Relaxed structures: C2/m CuAl(10-1) on Im-3m W(110)

2 cells of CuAl(10-1) on 11 of W(110), with [010] along [1-15]; the film is strained by +2.6% and −5.0% in the plane and +1.3% along its normal. The learned potential PET-MAD placed the film on the substrate, for up to three pairs of terminations. DFT then relaxed up to 6 Å on each side of the interface, with the rest of the substrate held and the rest of the film rigid, and the same atoms of each slab alone.

The interface (40 Al, 40 Cu and 66 W atoms), relaxed in r2SCAN+rVV10:
146
Lattice="-2.7356 -7.7376 0 9.1188 -2.5792 0 0 0 40.32" pbc="T T F"
W 1.825 -9.024 7.34
W 4.56 -9.024 7.34
W -1.823 -6.445 7.34
W 0.913 -6.445 7.34
W 3.648 -6.445 7.34
W 6.384 -6.445 7.34
W 0.001 -3.866 7.34
W 2.736 -3.866 7.34
W 5.472 -3.866 7.34
W 8.208 -3.866 7.34
W 1.825 -1.287 7.34
W -2.734 -7.736 9.491
W 0.001 -7.736 9.491
W 2.737 -7.736 9.491
W 5.472 -7.736 9.491
W -0.911 -5.157 9.491
W 1.825 -5.157 9.491
W 4.561 -5.157 9.491
W 7.296 -5.157 9.491
W 0.913 -2.578 9.491
W 3.649 -2.578 9.491
W 6.384 -2.578 9.491
W 4.559 -9.027 11.719
W -1.824 -6.448 11.719
W 0.912 -6.448 11.719
W 3.647 -6.448 11.719
W 6.383 -6.448 11.719
W 0 -3.869 11.719
W 2.736 -3.869 11.719
W 5.471 -3.869 11.719
W 8.207 -3.869 11.719
W 1.824 -1.29 11.719
W 4.559 -1.29 11.719
W -0.008 -7.737 13.956
W 2.735 -7.737 13.951
W 5.478 -7.736 13.956
W -0.915 -5.16 13.961
W 1.817 -5.16 13.953
W 4.563 -5.159 13.951
W 7.301 -5.158 13.959
W 0.903 -2.576 13.962
W 3.643 -2.577 13.95
W 6.387 -2.575 13.954
W -0.001 -0.001 13.959
W 2.719 -3.873 16.149
W 1.824 -9.016 16.17
W 4.57 -9.025 16.188
W 0.896 -6.454 16.187
W 3.648 -6.46 16.171
W 6.394 -6.452 16.195
W -1.822 -6.441 16.213
W -0.008 -3.863 16.215
W 5.489 -3.869 16.159
W 8.209 -3.86 16.209
W 1.805 -1.282 16.201
W 4.566 -5.149 18.325
W 3.655 -2.58 18.284
W -0.018 -7.75 18.448
W 2.736 -7.748 18.409
W 5.469 -7.728 18.422
W 1.807 -5.189 18.358
W 7.292 -5.158 18.449
W 0.884 -2.57 18.45
W 6.393 -2.563 18.403
W 6.385 -10.264 18.46
W -0.929 -5.16 18.475
Al 2.641 -3.776 20.311
Al 3.685 -6.269 20.461
Al 5.567 -3.983 20.478
Cu 8.072 -3.639 20.545
Al 4.464 -1.482 20.454
Al 4.536 -8.963 20.648
Cu 6.194 -6.481 20.601
Al 0.817 -6.366 20.582
Al -0.419 -3.6 20.697
Al 1.518 -1.024 20.656
Cu -1.909 -6.254 20.838
Cu 2.644 -7.704 22.075
Cu 1.448 -2.994 22.189
Cu 4.005 -3.632 22.287
Cu 6.816 -4.752 22.462
Al 2.286 -5.339 22.702
Cu -0.088 -5.071 22.675
Cu 5.956 -2.275 22.71
Cu 4.614 -6.043 22.804
Al 3.194 -1.318 22.781
Al 8.359 -2.744 22.905
Al 6.636 -7.254 22.965
Al -1.241 -6.856 23.865
Al -0.194 -2.754 23.903
Cu 1.246 -7.215 24.112
Al 3.843 -8.03 24.228
Cu 2.594 -3.353 24.269
Al 5.144 -4.132 24.437
Cu 4.584 -1.825 25.038
Cu 3.206 -5.724 25.095
Cu 5.513 -6.426 25.187
Al 0.942 -5.057 25.171
Cu 6.878 -2.499 25.213
Cu -1.325 -4.557 25.265
Al 2.343 -1.195 25.335
Cu 0.055 -0.622 25.283
Al 5.92 -8.656 26.067
Al 7.288 -4.787 26.067
Cu -0.722 -6.759 26.34
Cu 0.646 -2.89 26.34
Al 1.716 -7.45 26.536
Al 3.084 -3.582 26.536
Al 4.087 -6.008 27.34
Al 5.455 -2.14 27.34
Cu 6.528 -6.698 27.538
Cu 7.895 -2.829 27.538
Al -0.117 -4.8 27.814
Al 1.251 -0.931 27.814
Cu -2.037 -6.384 28.463
Cu -0.669 -2.515 28.463
Cu 0.302 -7.064 28.623
Cu 1.67 -3.196 28.623
Al 4.847 -8.366 28.69
Al 6.215 -4.497 28.69
Cu 2.604 -7.723 28.818
Cu 3.972 -3.854 28.818
Al 1.992 -5.426 29.562
Al 3.36 -1.557 29.562
Cu 4.567 -6.152 29.681
Cu 5.935 -2.283 29.681
Al 7.028 -6.854 29.963
Al 8.396 -2.985 29.963
Al -1.077 -6.8 30.664
Al 0.291 -2.931 30.664
Cu 1.274 -7.363 31.121
Cu 2.642 -3.495 31.121
Al 3.7 -8.061 31.308
Al 5.068 -4.192 31.308
Cu 3.226 -5.782 31.728
Cu 4.594 -1.913 31.728
Cu 5.557 -6.477 31.956
Cu 6.925 -2.608 31.956
Cu -1.237 -4.596 32.211
Cu 0.131 -0.727 32.211
Al 1.045 -5.26 32.382
Al 2.413 -1.391 32.382
Al 5.996 -8.744 32.598
Al 7.364 -4.875 32.598
Cu -0.757 -6.858 33.03
Cu 0.611 -2.989 33.03

The strained slab of C2/m CuAl(10-1) alone (40 Al and 40 Cu atoms), relaxed in r2SCAN+rVV10:
80
Lattice="-2.7356 -7.7376 0 9.1188 -2.5792 0 0 0 26.88" pbc="T T F"
Al 1.685 -6.168 6.913
Al 3.053 -2.299 6.913
Al 4.185 -5.831 7.322
Al 5.552 -1.962 7.323
Cu 6.498 -6.621 7.652
Cu 7.866 -2.752 7.652
Al -0.257 -4.736 7.897
Al 1.111 -0.867 7.897
Al 4.814 -8.231 8.408
Al 6.182 -4.362 8.408
Cu -2.086 -6.327 8.618
Cu -0.718 -2.458 8.618
Cu 0.218 -7.015 8.746
Cu 1.585 -3.146 8.747
Cu 2.577 -7.653 8.861
Cu 3.945 -3.784 8.861
Al 2.06 -5.386 9.576
Al 3.428 -1.517 9.576
Cu 4.521 -6.08 9.828
Cu 5.889 -2.211 9.829
Al 6.936 -6.679 10.039
Al 8.303 -2.811 10.039
Al -1.189 -6.61 10.819
Al 0.178 -2.741 10.819
Cu 1.272 -7.309 11.061
Cu 2.64 -3.44 11.061
Al 3.787 -8.011 11.249
Al 5.154 -4.142 11.249
Cu 3.196 -5.733 12.021
Cu 4.564 -1.864 12.021
Al 0.958 -5.095 12.118
Al 2.326 -1.226 12.118
Cu 5.519 -6.387 12.161
Cu 6.887 -2.518 12.161
Cu -1.278 -4.484 12.287
Cu 0.089 -0.616 12.287
Al 5.931 -8.652 12.984
Al 7.299 -4.783 12.984
Cu -0.712 -6.755 13.257
Cu 0.656 -2.886 13.257
Al 1.726 -7.446 13.454
Al 3.094 -3.577 13.454
Al 4.097 -6.004 14.257
Al 5.465 -2.135 14.257
Cu 6.538 -6.694 14.455
Cu 7.906 -2.825 14.455
Al -0.106 -4.796 14.731
Al 1.262 -0.927 14.731
Cu -2.026 -6.38 15.38
Cu -0.658 -2.511 15.38
Cu 0.312 -7.06 15.54
Cu 1.68 -3.191 15.54
Al 4.858 -8.362 15.607
Al 6.226 -4.493 15.607
Cu 2.615 -7.719 15.735
Cu 3.982 -3.85 15.735
Al 2.003 -5.422 16.479
Al 3.371 -1.553 16.479
Cu 4.578 -6.147 16.598
Cu 5.945 -2.279 16.598
Al 7.039 -6.85 16.88
Al 8.407 -2.981 16.88
Al -1.067 -6.795 17.581
Al 0.301 -2.927 17.581
Cu 1.285 -7.359 18.038
Cu 2.652 -3.49 18.038
Al 3.71 -8.057 18.225
Al 5.078 -4.188 18.225
Cu 3.237 -5.777 18.645
Cu 4.604 -1.909 18.645
Cu 5.567 -6.473 18.874
Cu 6.935 -2.604 18.874
Cu -1.226 -4.591 19.128
Cu 0.141 -0.722 19.128
Al 1.055 -5.255 19.299
Al 2.423 -1.386 19.299
Al 6.006 -8.739 19.515
Al 7.374 -4.871 19.515
Cu -0.746 -6.854 19.947
Cu 0.622 -2.985 19.947

The interface (40 Al, 40 Cu and 66 W atoms), relaxed in r2SCAN+rVV10:
146
Lattice="-2.7356 -7.7376 0 9.1188 -2.5792 0 0 0 40.32" pbc="T T F"
W 1.825 -9.024 7.337
W 4.56 -9.024 7.337
W -1.823 -6.445 7.337
W 0.913 -6.445 7.337
W 3.648 -6.445 7.337
W 6.384 -6.445 7.337
W 0.001 -3.866 7.337
W 2.736 -3.866 7.337
W 5.472 -3.866 7.337
W 8.208 -3.866 7.337
W 1.825 -1.287 7.337
W -2.734 -7.736 9.488
W 0.001 -7.736 9.488
W 2.737 -7.736 9.488
W 5.472 -7.736 9.488
W -0.911 -5.157 9.488
W 1.825 -5.157 9.488
W 4.561 -5.157 9.488
W 7.296 -5.157 9.488
W 0.913 -2.578 9.488
W 3.649 -2.578 9.488
W 6.384 -2.578 9.488
W 4.559 -9.027 11.716
W -1.824 -6.448 11.716
W 0.912 -6.448 11.716
W 3.647 -6.448 11.716
W 6.383 -6.448 11.716
W 0 -3.869 11.716
W 2.736 -3.869 11.716
W 5.471 -3.869 11.716
W 8.207 -3.869 11.716
W 1.824 -1.29 11.716
W 4.559 -1.29 11.716
W 2.735 -7.734 13.946
W 5.476 -7.741 13.945
W -0.912 -5.166 13.95
W 1.819 -5.157 13.95
W 4.564 -5.153 13.949
W 6.384 -2.582 13.948
W -0.002 -7.74 13.959
W 7.299 -5.157 13.955
W 0.909 -2.578 13.956
W 3.647 -2.578 13.955
W 0.002 -0.004 13.957
W 4.571 -9.029 16.162
W -1.814 -6.465 16.205
W 0.908 -6.45 16.19
W 3.645 -6.436 16.159
W 6.391 -6.445 16.174
W -0.006 -3.876 16.186
W 2.747 -3.865 16.18
W 5.486 -3.872 16.191
W 8.205 -3.862 16.207
W 1.814 -1.281 16.209
W 4.554 -1.292 16.177
W 5.464 -7.753 18.333
W 2.744 -7.718 18.31
W -0.877 -5.162 18.39
W 4.587 -5.185 18.429
W 7.244 -5.207 18.437
W 1.875 -5.092 18.384
W 0.832 -2.62 18.354
W 3.686 -2.614 18.397
W 6.432 -2.509 18.386
W -0.007 -7.79 18.477
W -2.724 -7.706 18.523
Al 1.055 -6.351 20.413
Cu 5.483 -3.509 20.417
Cu 3.987 -7.082 20.471
Al 2.125 -1.988 20.458
Al 2.098 -8.93 20.617
Al 6.671 -7.987 20.618
Al 8.018 -3.963 20.584
Cu -0.548 -3.764 20.674
Al 3.497 -4.748 20.85
Cu 4.633 -9.408 21.027
Cu 6.005 -5.695 21.173
Cu -2.028 -7.646 21.376
Cu 1.468 -4.267 21.828
Cu 0.277 -8.081 21.958
Al -0.528 -5.785 22.438
Cu 2.241 -6.656 22.529
Cu 3.482 -2.751 22.477
Al 0.715 -2.053 22.558
Al 4.617 -7.286 22.76
Al 5.864 -3.458 22.76
Al 5.484 -9.818 23.456
Al 6.908 -5.934 23.5
Cu -1.217 -7.819 23.878
Cu 0.174 -3.98 23.914
Al 1.422 -8.591 24.045
Al 2.759 -4.684 23.976
Cu 0.816 -6.289 24.733
Cu 2.167 -2.408 24.773
Cu 3.138 -6.945 24.878
Cu 4.477 -3.097 24.885
Cu 5.439 -7.644 25.016
Al -1.437 -5.628 24.958
Cu 6.797 -3.759 24.976
Al -0.078 -1.775 25.017
Al 3.54 -9.21 25.757
Al 4.908 -5.341 25.757
Cu 6.017 -9.892 26.03
Cu 7.385 -6.023 26.03
Al -0.664 -8.004 26.227
Al 0.703 -4.135 26.227
Al 1.707 -6.562 27.03
Al 3.075 -2.693 27.03
Cu 4.148 -7.252 27.228
Cu 5.515 -3.383 27.228
Al 6.622 -7.933 27.504
Al 7.99 -4.064 27.504
Cu 4.698 -9.519 28.173
Cu 6.066 -5.65 28.173
Cu -2.089 -7.617 28.312
Cu -0.721 -3.749 28.312
Al 2.468 -8.911 28.386
Al 3.836 -5.042 28.386
Cu 0.237 -8.28 28.459
Cu 1.605 -4.411 28.459
Al -0.363 -5.99 29.217
Al 1.005 -2.122 29.217
Cu 2.13 -6.687 29.443
Cu 3.498 -2.818 29.443
Al 4.629 -7.397 29.654
Al 5.997 -3.529 29.654
Al 5.646 -9.914 30.396
Al 7.013 -6.045 30.396
Cu -1.083 -7.925 30.616
Cu 0.285 -4.056 30.616
Al 1.357 -8.62 31.009
Al 2.725 -4.752 31.009
Cu 3.2 -7.022 31.692
Cu 0.86 -6.355 31.675
Cu 4.568 -3.153 31.692
Cu 2.228 -2.486 31.675
Cu 5.508 -7.708 31.899
Cu 6.876 -3.84 31.899
Al -1.358 -5.769 32.075
Al 0.01 -1.901 32.075
Al 3.652 -9.286 32.371
Al 5.02 -5.417 32.371
Cu 6.063 -9.966 32.795
Cu 7.43 -6.097 32.795
Al -0.605 -8.132 33.031
Al 0.763 -4.263 33.031

The strained slab of C2/m CuAl(10-1) alone (40 Al and 40 Cu atoms), relaxed in r2SCAN+rVV10:
80
Lattice="-2.7356 -7.7376 0 9.1188 -2.5792 0 0 0 25.92" pbc="T T F"
Al 1.635 -6.429 6.533
Al 3.005 -2.553 6.529
Cu 4.074 -7.179 6.75
Cu 5.444 -3.306 6.752
Al 6.488 -7.856 7.191
Al 7.856 -3.989 7.19
Al 2.384 -8.795 7.502
Al 3.749 -4.926 7.48
Cu 4.645 -9.436 7.655
Cu 6.011 -5.566 7.657
Cu 0.177 -8.207 7.933
Cu -2.166 -7.543 7.856
Cu 1.547 -4.34 7.937
Cu -0.798 -3.675 7.855
Al -0.311 -5.946 8.59
Al 1.058 -2.078 8.589
Cu 2.117 -6.647 8.968
Cu 3.487 -2.777 8.965
Al 4.495 -7.223 9.159
Al 5.864 -3.359 9.16
Al 5.498 -9.739 9.914
Al 6.866 -5.872 9.914
Cu -1.122 -7.867 10.139
Cu 0.246 -3.998 10.139
Al 1.381 -8.571 10.348
Al 2.751 -4.702 10.344
Cu 0.795 -6.288 11.121
Cu 2.163 -2.42 11.121
Al -1.433 -5.644 11.195
Al -0.065 -1.775 11.193
Cu 3.118 -6.947 11.268
Cu 4.485 -3.08 11.267
Cu 5.453 -7.619 11.376
Cu 6.821 -3.75 11.377
Al 3.54 -9.208 12.082
Al 4.907 -5.339 12.082
Cu 6.016 -9.89 12.355
Cu 7.384 -6.021 12.355
Al -0.665 -8.002 12.552
Al 0.703 -4.134 12.552
Al 1.706 -6.561 13.355
Al 3.074 -2.692 13.355
Cu 4.147 -7.25 13.553
Cu 5.515 -3.381 13.553
Al 6.621 -7.931 13.829
Al 7.989 -4.063 13.829
Cu 4.697 -9.517 14.498
Cu 6.065 -5.648 14.498
Cu -2.09 -7.616 14.637
Cu -0.722 -3.747 14.637
Al 2.467 -8.909 14.711
Al 3.835 -5.04 14.711
Cu 0.236 -8.278 14.784
Cu 1.604 -4.409 14.784
Al -0.363 -5.989 15.542
Al 1.005 -2.12 15.542
Cu 2.13 -6.685 15.768
Cu 3.497 -2.817 15.768
Al 4.628 -7.396 15.979
Al 5.996 -3.527 15.979
Al 5.645 -9.912 16.722
Al 7.013 -6.043 16.722
Cu -1.084 -7.923 16.941
Cu 0.284 -4.054 16.941
Al 1.356 -8.619 17.334
Al 2.724 -4.75 17.334
Cu 3.199 -7.02 18.017
Cu 0.86 -6.353 18
Cu 4.567 -3.151 18.017
Cu 2.227 -2.484 18
Cu 5.507 -7.707 18.224
Cu 6.875 -3.838 18.224
Al -1.359 -5.768 18.4
Al 0.009 -1.899 18.4
Al 3.651 -9.284 18.696
Al 5.019 -5.415 18.696
Cu 6.062 -9.964 19.12
Cu 7.43 -6.095 19.12
Al -0.606 -8.13 19.356
Al 0.762 -4.262 19.356

The interface (40 Al, 40 Cu and 66 W atoms), relaxed in r2SCAN+rVV10:
146
Lattice="-2.7356 -7.7376 0 9.1188 -2.5792 0 0 0 40.32" pbc="T T F"
W 1.825 -9.024 7.294
W 4.56 -9.024 7.294
W -1.823 -6.445 7.294
W 0.913 -6.445 7.294
W 3.648 -6.445 7.294
W 6.384 -6.445 7.294
W 0.001 -3.866 7.294
W 2.736 -3.866 7.294
W 5.472 -3.866 7.294
W 8.208 -3.866 7.294
W 1.825 -1.287 7.294
W -2.734 -7.736 9.445
W 0.001 -7.736 9.445
W 2.737 -7.736 9.445
W 5.472 -7.736 9.445
W -0.911 -5.157 9.445
W 1.825 -5.157 9.445
W 4.561 -5.157 9.445
W 7.296 -5.157 9.445
W 0.913 -2.578 9.445
W 3.649 -2.578 9.445
W 6.384 -2.578 9.445
W 4.559 -9.027 11.673
W -1.824 -6.448 11.673
W 0.912 -6.448 11.673
W 3.647 -6.448 11.673
W 6.383 -6.448 11.673
W 0 -3.869 11.673
W 2.736 -3.869 11.673
W 5.471 -3.869 11.673
W 8.207 -3.869 11.673
W 1.824 -1.29 11.673
W 4.559 -1.29 11.673
W -2.729 -7.737 13.897
W 0.007 -7.735 13.911
W 2.728 -7.735 13.915
W 5.469 -7.733 13.904
W -0.898 -5.16 13.913
W 1.828 -5.163 13.924
W 4.546 -5.165 13.914
W 7.298 -5.166 13.897
W 0.923 -2.585 13.912
W 3.644 -2.58 13.912
W 6.379 -2.58 13.894
W 1.818 -9.015 16.145
W 4.553 -9.014 16.105
W -1.806 -6.449 16.122
W 6.387 -6.449 16.124
W 5.448 -3.885 16.105
W 8.23 -3.873 16.083
W 1.841 -1.301 16.147
W 0.929 -6.453 16.204
W 3.638 -6.45 16.197
W 0.026 -3.875 16.163
W 2.727 -3.877 16.184
W 7.356 -5.093 18.243
W 6.381 -2.595 18.189
W 5.479 -7.734 18.333
W -0.945 -5.195 18.343
W -0.001 -0.013 18.269
W 0.007 -7.732 18.412
W 4.553 -5.173 18.389
W 0.927 -2.554 18.421
W 3.685 -2.562 18.358
W 2.743 -7.766 18.513
W 1.801 -5.212 18.504
Cu 4.773 -9.557 20.245
Cu 6.313 -5.92 20.274
Cu 3.22 -3.96 20.368
Al -0.352 -3.862 20.471
Al -1.589 -7.93 20.633
Al 5.622 -3.522 20.58
Cu 8.209 -4.111 20.742
Al 3.73 -1.18 20.75
Cu 6.844 -8.221 20.779
Al 4.527 -7.294 20.795
Cu 0.122 -6.234 20.757
Cu 1.544 -2.459 21.047
Cu 2.339 -6.806 21.051
Al 1.743 -4.688 22.045
Cu 3.087 -9.063 22.065
Cu 4.39 -5.227 22.1
Al 5.493 -9.727 22.459
Al 6.821 -5.636 22.494
Al -1.209 -5.736 23.002
Al 0.166 -1.948 23.042
Cu 2.696 -2.62 23.17
Cu 1.109 -6.603 23.311
Al 3.624 -7.146 23.521
Al 5.116 -3.3 23.466
Cu 1.75 -8.807 24.266
Al -0.508 -8.199 24.291
Cu 3.116 -4.87 24.298
Cu 4.07 -9.409 24.446
Cu 5.401 -5.552 24.473
Al 0.89 -4.292 24.499
Cu 6.411 -10.128 24.621
Cu 7.769 -6.255 24.573
Al 5.847 -7.827 25.228
Al 7.214 -3.954 25.235
Cu -0.806 -5.947 25.527
Cu 0.562 -2.078 25.527
Al 1.632 -6.638 25.723
Al 2.999 -2.769 25.723
Al 2.635 -9.065 26.526
Al 4.003 -5.196 26.526
Cu 5.076 -9.754 26.725
Cu 6.444 -5.885 26.725
Al -1.569 -7.856 27.001
Al -0.201 -3.988 27.001
Cu 6.985 -8.155 27.744
Cu 8.353 -4.286 27.744
Al 4.757 -7.539 27.832
Cu 0.198 -6.251 27.839
Al 6.125 -3.671 27.832
Cu 1.565 -2.382 27.839
Cu 2.521 -6.911 27.97
Cu 3.889 -3.042 27.97
Al 0.56 -8.495 28.745
Al 1.928 -4.626 28.745
Cu 3.074 -9.197 28.918
Cu 4.442 -5.328 28.918
Al 5.534 -9.88 29.172
Al 6.901 -6.011 29.172
Al -1.214 -5.953 29.951
Al 0.154 -2.084 29.951
Cu 1.215 -6.566 30.174
Cu 2.583 -2.697 30.174
Al 3.674 -7.264 30.393
Al 5.042 -3.396 30.393
Cu 1.789 -8.857 31.134
Cu 3.156 -4.988 31.134
Cu 4.13 -9.495 31.255
Cu 5.498 -5.626 31.255
Cu -2.683 -7.621 31.38
Cu -1.315 -3.752 31.38
Al -0.453 -8.297 31.564
Al 0.915 -4.428 31.564
Al 5.97 -7.924 32.101
Al 7.337 -4.055 32.101
Cu -0.766 -6.037 32.341
Cu 0.602 -2.168 32.341
Al 1.55 -6.835 32.679
Al 2.918 -2.966 32.679
Al 4.034 -6.468 33.062
Al 5.402 -2.599 33.062

The strained slab of C2/m CuAl(10-1) alone (40 Al and 40 Cu atoms), relaxed in r2SCAN+rVV10:
80
Lattice="-2.7356 -7.7376 0 9.1188 -2.5792 0 0 0 26.88" pbc="T T F"
Cu 5.066 -9.684 6.97
Cu 6.436 -5.816 6.969
Al -1.668 -7.813 7.313
Al -0.3 -3.944 7.313
Cu 6.948 -8.095 7.714
Al 4.687 -7.428 7.663
Cu 8.316 -4.227 7.714
Al 6.054 -3.56 7.664
Cu 0.136 -6.205 7.962
Cu 1.504 -2.336 7.963
Cu 2.466 -6.892 8.215
Cu 3.833 -3.024 8.216
Al 0.618 -8.473 8.67
Al 1.986 -4.604 8.67
Cu 3.062 -9.168 8.828
Cu 4.429 -5.299 8.829
Al 5.421 -9.759 9.294
Al 6.788 -5.892 9.294
Al -1.319 -5.826 9.987
Al 0.048 -1.958 9.987
Cu 1.12 -6.5 10.25
Cu 2.487 -2.631 10.25
Al 3.694 -7.223 10.386
Al 5.062 -3.354 10.387
Cu 1.735 -8.803 11.123
Cu 3.103 -4.934 11.123
Cu 4.03 -9.459 11.328
Al -0.512 -8.163 11.265
Cu 5.398 -5.59 11.328
Al 0.856 -4.294 11.265
Cu 6.372 -10.14 11.482
Cu 7.74 -6.271 11.482
Al 5.82 -7.848 12.114
Al 7.188 -3.98 12.114
Cu -0.813 -5.97 12.42
Cu 0.555 -2.101 12.42
Al 1.625 -6.661 12.617
Al 2.993 -2.792 12.617
Al 2.628 -9.088 13.42
Al 3.996 -5.219 13.42
Cu 5.069 -9.777 13.619
Cu 6.437 -5.908 13.619
Al -1.575 -7.879 13.895
Al -0.208 -4.011 13.895
Cu 6.978 -8.178 14.638
Cu 8.346 -4.309 14.638
Al 4.75 -7.562 14.726
Cu 0.191 -6.274 14.733
Al 6.118 -3.694 14.726
Cu 1.559 -2.405 14.733
Cu 2.514 -6.934 14.864
Cu 3.882 -3.065 14.864
Al 0.554 -8.518 15.639
Al 1.921 -4.649 15.639
Cu 3.067 -9.22 15.812
Cu 4.435 -5.351 15.812
Al 5.527 -9.903 16.066
Al 6.895 -6.034 16.066
Al -1.22 -5.976 16.845
Al 0.147 -2.107 16.845
Cu 1.209 -6.589 17.068
Cu 2.576 -2.72 17.068
Al 3.667 -7.287 17.287
Al 5.035 -3.418 17.287
Cu 1.782 -8.88 18.028
Cu 3.15 -5.011 18.028
Cu 4.123 -9.518 18.148
Cu 5.491 -5.649 18.148
Cu -2.69 -7.644 18.274
Cu -1.322 -3.775 18.274
Al -0.46 -8.32 18.458
Al 0.908 -4.451 18.458
Al 5.963 -7.947 18.995
Al 7.331 -4.078 18.995
Cu -0.772 -6.06 19.235
Cu 0.595 -2.191 19.235
Al 1.544 -6.858 19.573
Al 2.911 -2.989 19.573
Al 4.027 -6.491 19.956
Al 5.395 -2.622 19.956
